Relaxed surfaces of Zr3Te4 (P63/m)

Miller indices refer to the conventional cell with roughly a = 11.2 Å, c = 3.9 Å. A slab's termination, or an adsorbate's site, needn't be the most stable one. Unless it was free, the lattice is the bulk crystal's, which may come from another functional.

A (11-20) slab (16 Te and 12 Zr atoms), relaxed in r2SCAN:
28
Lattice="3.9962 0 0 0 19.263 0 0 0 26.1215" pbc="T T F"
Te 0.999 12.718 7.384
Te 0.999 8.834 8.56
Zr 2.997 10.93 8.61
Te 0.999 3.54 8.741
Zr 2.997 14.179 9.11
Zr 0.999 6.132 9.727
Te 0.999 16.24 9.684
Zr 2.997 3.619 10.892
Te 2.997 0.526 11.087
Te 2.997 12.118 11.134
Te 2.997 6.46 11.677
Zr 0.999 14.197 11.766
Zr 0.999 17.99 12.213
Te 0.999 3.288 13.058
Te 2.997 15.975 13.063
Zr 2.997 1.273 13.908
Zr 2.997 5.066 14.356
Te 0.999 12.803 14.444
Te 0.999 7.145 14.988
Te 0.999 18.737 15.034
Zr 0.999 15.644 15.23
Te 2.997 3.023 16.438
Zr 2.997 13.131 16.394
Zr 0.999 5.084 17.011
Te 2.997 15.723 17.381
Zr 0.999 8.333 17.512
Te 2.997 10.429 17.561
Te 2.997 6.545 18.737

A (11-20) slab with H added as an adsorbate (1 H, 32 Te and 24 Zr atoms), relaxed in r2SCAN with the first 30 atoms held:
57
Lattice="7.9924 0 0 0 19.263 0 0 0 26.1215" pbc="T T F"
Te 0.999 12.718 6.134
Te 4.995 12.718 6.134
Te 0.999 8.834 7.31
Te 4.995 8.834 7.31
Zr 2.997 10.93 7.36
Zr 6.993 10.93 7.36
Te 0.999 3.54 7.491
Te 4.995 3.54 7.491
Zr 2.997 14.179 7.86
Zr 6.993 14.179 7.86
Te 0.999 16.24 8.434
Te 4.995 16.24 8.434
Zr 0.999 6.132 8.477
Zr 4.995 6.132 8.477
Zr 2.997 3.619 9.642
Zr 6.993 3.619 9.642
Te 2.997 0.526 9.837
Te 6.993 0.526 9.837
Te 2.997 12.118 9.884
Te 6.993 12.118 9.884
Te 2.997 6.46 10.427
Te 6.993 6.46 10.427
Zr 0.999 14.197 10.516
Zr 4.995 14.197 10.516
Zr 0.999 17.99 10.963
Zr 4.995 17.99 10.963
Te 0.999 3.288 11.808
Te 4.995 3.288 11.808
Te 2.997 15.975 11.813
Te 6.993 15.975 11.813
Zr 3.008 1.28 12.649
Zr 6.983 1.281 12.65
Zr 2.998 5.047 13.108
Zr 6.992 5.048 13.11
Te 1 12.799 13.11
Te 4.996 12.87 13.42
Te 1 7.113 13.76
Te 4.994 7.114 13.755
Te 0.999 18.751 13.771
Te 4.995 18.756 13.788
Zr 0.998 15.645 13.952
Zr 4.996 15.727 13.982
Te 2.998 2.997 15.183
Te 6.992 2.998 15.184
Zr 2.736 13.132 15.262
Zr 7.255 13.131 15.263
Zr 1.001 5.046 15.779
Zr 4.994 5.048 15.776
H 0.999 12.798 16.149
Te 2.997 15.782 16.11
Te 6.994 15.78 16.111
Zr 1.003 8.279 16.296
Zr 4.992 8.286 16.284
Te 3 10.347 16.289
Te 6.991 10.339 16.277
Te 2.998 6.477 17.52
Te 6.993 6.479 17.515

A (11-20) slab with N added as an adsorbate (1 N, 32 Te and 24 Zr atoms), relaxed in r2SCAN with the first 30 atoms held:
57
Lattice="7.9924 0 0 0 19.263 0 0 0 26.1215" pbc="T T F"
Te 0.999 12.718 6.134
Te 4.995 12.718 6.134
Te 0.999 8.834 7.31
Te 4.995 8.834 7.31
Zr 2.997 10.93 7.36
Zr 6.993 10.93 7.36
Te 0.999 3.54 7.491
Te 4.995 3.54 7.491
Zr 2.997 14.179 7.86
Zr 6.993 14.179 7.86
Te 0.999 16.24 8.434
Te 4.995 16.24 8.434
Zr 0.999 6.132 8.477
Zr 4.995 6.132 8.477
Zr 2.997 3.619 9.642
Zr 6.993 3.619 9.642
Te 2.997 0.526 9.837
Te 6.993 0.526 9.837
Te 2.997 12.118 9.884
Te 6.993 12.118 9.884
Te 2.997 6.46 10.427
Te 6.993 6.46 10.427
Zr 0.999 14.197 10.516
Zr 4.995 14.197 10.516
Zr 0.999 17.99 10.963
Zr 4.995 17.99 10.963
Te 0.999 3.288 11.808
Te 4.995 3.288 11.808
Te 2.997 15.975 11.813
Te 6.993 15.975 11.813
Zr 3.012 1.288 12.631
Zr 6.979 1.288 12.631
Zr 2.986 5.02 13.121
Zr 7.005 5.02 13.121
Te 0.999 12.935 13.223
Te 4.995 12.946 13.487
Te 0.999 7.074 13.816
Te 4.995 7.052 13.795
Te 0.999 18.816 13.792
Te 4.995 18.792 13.789
Zr 0.999 15.897 13.884
Zr 4.995 15.787 13.95
Te 3 2.949 15.176
Te 6.99 2.949 15.176
Zr 2.613 13.001 15.535
Zr 7.378 13.001 15.535
Zr 0.999 4.97 15.803
Zr 4.995 4.968 15.813
Te 3.001 15.8 16.039
Te 6.99 15.8 16.039
Te 3.033 10.174 16.338
Te 6.957 10.174 16.338
Zr 4.995 8.118 16.364
Zr 0.999 8.17 16.382
N 0.999 12.91 16.546
Te 2.987 6.326 17.597
Te 7.004 6.326 17.597

A (11-20) slab with N added as an adsorbate (1 N, 32 Te and 24 Zr atoms), relaxed in r2SCAN with the first 30 atoms held:
57
Lattice="7.9924 0 0 0 19.263 0 0 0 26.1215" pbc="T T F"
Te 0.999 12.718 6.134
Te 4.995 12.718 6.134
Te 0.999 8.834 7.31
Te 4.995 8.834 7.31
Zr 2.997 10.93 7.36
Zr 6.993 10.93 7.36
Te 0.999 3.54 7.491
Te 4.995 3.54 7.491
Zr 2.997 14.179 7.86
Zr 6.993 14.179 7.86
Te 0.999 16.24 8.434
Te 4.995 16.24 8.434
Zr 0.999 6.132 8.477
Zr 4.995 6.132 8.477
Zr 2.997 3.619 9.642
Zr 6.993 3.619 9.642
Te 2.997 0.526 9.837
Te 6.993 0.526 9.837
Te 2.997 12.118 9.884
Te 6.993 12.118 9.884
Te 2.997 6.46 10.427
Te 6.993 6.46 10.427
Zr 0.999 14.197 10.516
Zr 4.995 14.197 10.516
Zr 0.999 17.99 10.963
Zr 4.995 17.99 10.963
Te 0.999 3.288 11.808
Te 4.995 3.288 11.808
Te 2.997 15.975 11.813
Te 6.993 15.975 11.813
Zr 3 1.282 12.644
Zr 6.99 1.282 12.644
Zr 3.003 5.047 13.114
Zr 6.987 5.047 13.114
Te 0.999 12.661 13.065
Te 4.995 12.934 13.328
Te 0.999 18.718 13.75
Te 0.999 7.104 13.77
Te 4.995 7.112 13.769
Te 4.995 18.79 13.776
Zr 4.995 15.743 13.966
Zr 0.999 15.416 14.174
Te 2.993 2.983 15.175
Te 6.997 2.983 15.175
Zr 2.736 13.117 15.326
Zr 7.254 13.117 15.326
Zr 0.999 5.029 15.784
Zr 4.995 5.028 15.775
N 0.999 13.703 15.925
Te 3.139 15.938 16.08
Te 6.851 15.938 16.08
Zr 0.999 8.24 16.316
Zr 4.995 8.265 16.307
Te 2.994 10.309 16.344
Te 6.997 10.309 16.344
Te 3.001 6.444 17.533
Te 6.99 6.444 17.533

A (11-20) slab (32 Te and 24 Zr atoms), relaxed in r2SCAN with the first 30 atoms held:
56
Lattice="7.9924 0 0 0 19.263 0 0 0 26.1215" pbc="T T F"
Te 0.999 12.718 6.134
Te 4.995 12.718 6.134
Te 0.999 8.834 7.31
Te 4.995 8.834 7.31
Zr 2.997 10.93 7.36
Zr 6.993 10.93 7.36
Te 0.999 3.54 7.491
Te 4.995 3.54 7.491
Zr 2.997 14.179 7.86
Zr 6.993 14.179 7.86
Te 0.999 16.24 8.434
Te 4.995 16.24 8.434
Zr 0.999 6.132 8.477
Zr 4.995 6.132 8.477
Zr 2.997 3.619 9.642
Zr 6.993 3.619 9.642
Te 2.997 0.526 9.837
Te 6.993 0.526 9.837
Te 2.997 12.118 9.884
Te 6.993 12.118 9.884
Te 2.997 6.46 10.427
Te 6.993 6.46 10.427
Zr 0.999 14.197 10.516
Zr 4.995 14.197 10.516
Zr 0.999 17.99 10.963
Zr 4.995 17.99 10.963
Te 0.999 3.288 11.808
Te 4.995 3.288 11.808
Te 2.997 15.975 11.813
Te 6.993 15.975 11.813
Zr 3.011 1.279 12.655
Zr 6.979 1.279 12.655
Zr 3.003 5.061 13.108
Zr 6.987 5.061 13.108
Te 0.999 12.756 13.083
Te 4.995 12.859 13.353
Te 0.999 7.129 13.744
Te 4.995 7.141 13.751
Te 0.999 18.741 13.766
Te 4.995 18.744 13.792
Zr 0.999 15.56 13.988
Zr 4.995 15.711 13.987
Te 2.997 3.013 15.184
Te 6.993 3.013 15.184
Zr 2.78 13.106 15.182
Zr 7.21 13.106 15.182
Zr 0.999 5.069 15.773
Zr 4.995 5.07 15.762
Te 3.011 15.724 16.124
Te 6.979 15.724 16.124
Zr 0.999 8.291 16.278
Zr 4.995 8.331 16.276
Te 2.975 10.398 16.359
Te 7.015 10.398 16.359
Te 3.005 6.519 17.502
Te 6.985 6.519 17.502
